Relaxed surfaces of GeSi4H2 (P-3m1)

Miller indices refer to the conventional cell with roughly a = 3.9 Å, c = 19.4 Å. A slab's termination, or an adsorbate's site, needn't be the most stable one. Unless it was free, the lattice is the bulk crystal's, which may come from another functional.

A (0001) slab (2 Ge, 4 H and 8 Si atoms), relaxed in r2SCAN+D4 with the first 6 atoms held:
14
Lattice="3.877 0 0 -1.9385 3.3576 0 0 0 32.051" pbc="T T F"
Si 1.939 1.119 12.277
H 1.939 1.119 13.769
H 0 0 14.996
Si 0 0 16.489
Si 1.939 1.119 17.226
Ge 1.939 1.119 19.614
H 0 2.238 6.949
Si 0 2.238 8.444
Si 0 0 9.188
Si 0 0 11.537
Ge 0 2.238 20.481
Si 0 2.238 22.867
Si 0 0 23.605
H 0 0 25.101

A (01-13) slab (8 Ge, 16 H and 32 Si atoms), relaxed in r2SCAN+D4 with the first 18 atoms held:
56
Lattice="3.877 0 0 -1.9385 21.8403 0 0 0 26.1208" pbc="T T F"
Si 0 14.428 11.183
Si 0 4.569 11.262
Si 1.939 20.368 11.88
Si 1.939 10.509 11.959
H 0 7.58 12.22
Ge 0 2.451 12.363
Si 1.939 14.286 12.519
H 1.939 9.186 12.647
Si 0 6.255 12.908
Si 0 20.231 13.212
H 1.939 17.3 13.474
Si 1.939 12.2 13.602
Ge 1.939 2.195 13.758
H 0 18.906 13.901
Si 1.939 6.118 14.241
Si 1.939 15.977 14.162
Si 1.939 0.076 14.859
Si 0 12.058 14.938
H 1.939 13.337 7.043
Ge 0 21.628 7.276
H 0 18.338 7.603
Si 0 1.63 7.776
Si 1.939 10.174 7.802
Si 1.939 2.956 8.297
Si 1.939 12.486 8.266
Si 0 19.484 8.569
Si 0 9.306 8.729
H 0 7.836 8.957
H 1.939 6.06 9.257
Ge 1.939 0.852 9.507
Si 0 12.748 9.565
Si 1.939 4.713 9.904
Si 1.939 19.095 9.882
H 1.939 17.64 10.233
H 0 15.766 10.517
Si 0 10.679 10.655
Ge 0 0.633 10.869
Ge 1.939 4.012 15.252
Si 0 15.806 15.466
H 0 10.72 15.603
H 1.939 8.846 15.887
Si 1.939 7.391 16.238
Si 1.939 21.773 16.217
Ge 0 3.793 16.613
Si 0 13.738 16.556
H 1.939 20.426 16.864
H 0 18.65 17.164
Si 0 17.18 17.392
Si 0 7.002 17.552
Si 0 1.69 17.824
Si 1.939 14 17.855
Si 1.939 3.015 18.344
Si 1.939 16.312 18.318
H 0 8.147 18.518
Ge 0 4.858 18.844
H 1.939 13.149 19.078

A (01-13) slab (8 Ge, 16 H and 32 Si atoms), relaxed in r2SCAN+D4 with the first 18 atoms held:
56
Lattice="3.877 0 0 -1.9385 21.8403 0 0 0 26.1208" pbc="T T F"
Si 0 14.428 11.183
Si 0 4.569 11.262
Si 1.939 20.368 11.88
Si 1.939 10.509 11.959
H 0 7.58 12.22
Ge 0 2.451 12.363
Si 1.939 14.286 12.519
H 1.939 9.186 12.647
Si 0 6.255 12.908
Si 0 20.231 13.212
H 1.939 17.3 13.474
Si 1.939 12.2 13.602
Ge 1.939 2.195 13.758
H 0 18.906 13.901
Si 1.939 6.118 14.241
Si 1.939 15.977 14.162
Si 1.939 0.076 14.859
Si 0 12.058 14.938
H 1.939 13.362 7.051
Ge 0 21.603 7.267
H 0 18.313 7.61
Si 0 1.697 7.693
Si 1.939 10.178 7.755
Si 1.939 2.98 8.284
Si 1.939 12.49 8.26
Si 0 19.459 8.575
Si 0 9.328 8.713
H 0 7.856 8.935
H 1.939 6.071 9.257
Ge 1.939 0.861 9.481
Si 0 12.75 9.565
Si 1.939 4.725 9.903
Si 1.939 19.078 9.894
H 1.939 17.626 10.254
H 0 15.768 10.52
Si 0 10.68 10.656
Ge 0 0.634 10.864
Ge 1.939 4.012 15.257
Si 0 15.806 15.465
H 0 10.718 15.601
H 1.939 8.86 15.867
Si 1.939 7.408 16.227
Si 1.939 21.761 16.218
Ge 0 3.784 16.64
Si 0 13.736 16.556
H 1.939 20.414 16.863
H 0 18.63 17.185
Si 0 17.158 17.408
Si 0 7.027 17.546
Si 0 1.665 17.837
Si 1.939 13.996 17.861
Si 1.939 2.948 18.428
Si 1.939 16.308 18.366
H 0 8.173 18.511
Ge 0 4.883 18.854
H 1.939 13.124 19.07

A (10-18) slab (12 Ge, 24 H and 48 Si atoms), relaxed in r2SCAN+D4 with the first 52 atoms held:
84
Lattice="3.877 0 0 0 33.1216 0 0 0 29.9525" pbc="T T F"
Si 0 4.976 11.948
Si 1.939 3.634 12
Si 0 13.317 12.032
Ge 1.939 17.437 12.004
Si 1.939 22.974 12.027
Si 0 24.312 11.969
Si 1.939 11.978 12.09
Ge 0 18.854 12.055
Si 1.939 31.315 12.112
Si 0 32.657 12.059
H 0 8.382 12.843
H 0 27.72 12.866
H 0 5.848 13.157
H 0 25.186 13.18
Si 1.939 2.253 13.912
Si 1.939 21.59 13.934
Si 0 0.911 13.965
Si 1.939 10.594 13.997
Ge 0 14.714 13.969
Ge 1.939 16.131 14.019
Si 0 20.251 13.991
Si 1.939 29.934 14.023
Si 0 9.256 14.054
Si 0 28.592 14.076
H 1.939 5.659 14.808
H 1.939 24.997 14.831
H 1.939 3.126 15.122
H 1.939 22.463 15.145
Ge 1.939 11.991 15.933
Si 0 18.867 15.898
Si 1.939 31.309 15.929
Si 0 32.651 15.876
Si 1.939 6.533 16.019
Si 0 7.871 15.961
Ge 0 13.408 15.984
Si 1.939 17.528 15.956
Si 1.939 25.869 16.04
Si 0 27.211 15.988
H 0 2.936 16.772
H 0 22.274 16.795
H 0 0.403 17.086
H 0 19.74 17.109
Si 1.939 29.929 17.841
Si 1.939 5.148 17.926
Ge 0 9.268 17.898
Ge 1.939 10.685 17.948
Si 0 14.805 17.92
Si 1.939 16.144 17.863
Si 0 28.586 17.894
Si 0 3.81 17.983
Si 0 23.146 18.005
Si 1.939 24.489 17.952
H 1.939 2.52 6.993
H 1.939 16.383 6.995
Si 0 18.657 7.926
Si 1.939 3.503 8.116
Si 0 4.769 8.078
Si 1.939 17.365 8.124
H 0 0.03 8.933
H 0 13.823 8.924
Ge 0 20.059 9.831
Si 0 6.191 9.904
Si 0 0.901 10.147
Si 1.939 2.238 10.121
Si 0 14.702 10.132
Si 1.939 16.036 10.078
Si 1.939 7.391 10.239
Ge 1.939 21.358 10.311
H 1.939 11.1 10.878
H 1.939 30.439 10.901
H 1.939 7.999 11.603
H 1.939 17.02 19.074
H 1.939 30.807 19.05
Ge 1.939 6.765 19.641
Si 1.939 26.032 19.68
Si 0 13.418 19.819
Si 1.939 12.084 19.877
Si 0 27.265 19.862
Ge 0 8.064 20.123
H 0 14.298 21.028
H 0 28.181 21.037
Si 1.939 10.756 21.832
Si 0 9.463 22.029
H 1.939 11.741 22.957

A (01-14) slab (8 Ge, 16 H and 32 Si atoms), relaxed in r2SCAN+D4 with the first 20 atoms held:
56
Lattice="3.877 0 0 0 23.5778 0 0 0 25.1591" pbc="T T F"
Si 0 6.998 10.497
Ge 1.939 20.748 10.5
Si 1.939 1.013 10.56
Si 0 10.815 10.575
Si 1.939 7.025 11.84
Si 0 1.045 11.899
Si 1.939 10.842 11.918
Si 0 16.827 11.855
Ge 0 20.67 11.915
H 0 4.153 12.469
H 1.939 13.953 12.485
H 1.939 5.799 12.69
H 0 15.6 12.706
Si 0 2.926 13.32
Si 1.939 8.911 13.257
Si 1.939 12.727 13.335
Si 0 18.708 13.276
Ge 0 22.66 13.26
Si 0 8.938 14.6
Si 1.939 18.74 14.615
H 0 16.476 5.728
H 0 22.305 6.413
H 1.939 9.246 6.606
Si 0 16.86 7.172
Si 1.939 6.177 7.691
Si 0 21.833 7.827
Si 1.939 8.532 7.915
Ge 0 19.221 7.884
H 1.939 14.443 8.016
Si 1.939 15.924 8.228
Si 0 5.429 8.731
Si 1.939 22.587 9.034
H 0 3.993 9.119
Si 0 8.938 9.183
Ge 1.939 18.825 9.273
H 1.939 2.238 9.705
H 0 12.059 9.745
Si 1.939 16.782 10.463
Si 1.939 2.887 14.634
Si 0 12.723 14.65
Ge 1.939 22.685 14.789
H 0 7.693 15.428
H 1.939 17.506 15.461
H 1.939 5.967 15.967
Si 0 10.807 15.993
H 0 15.747 15.996
Si 1.939 20.578 16.069
Ge 1.939 1.088 16.222
Si 1.939 4.525 16.346
Si 0 14.316 16.402
Si 0 21.518 17.059
Si 0 3.505 17.191
Si 1.939 11.23 17.254
Si 1.939 13.588 17.454
Ge 0 1.192 17.864
H 1.939 10.525 18.568
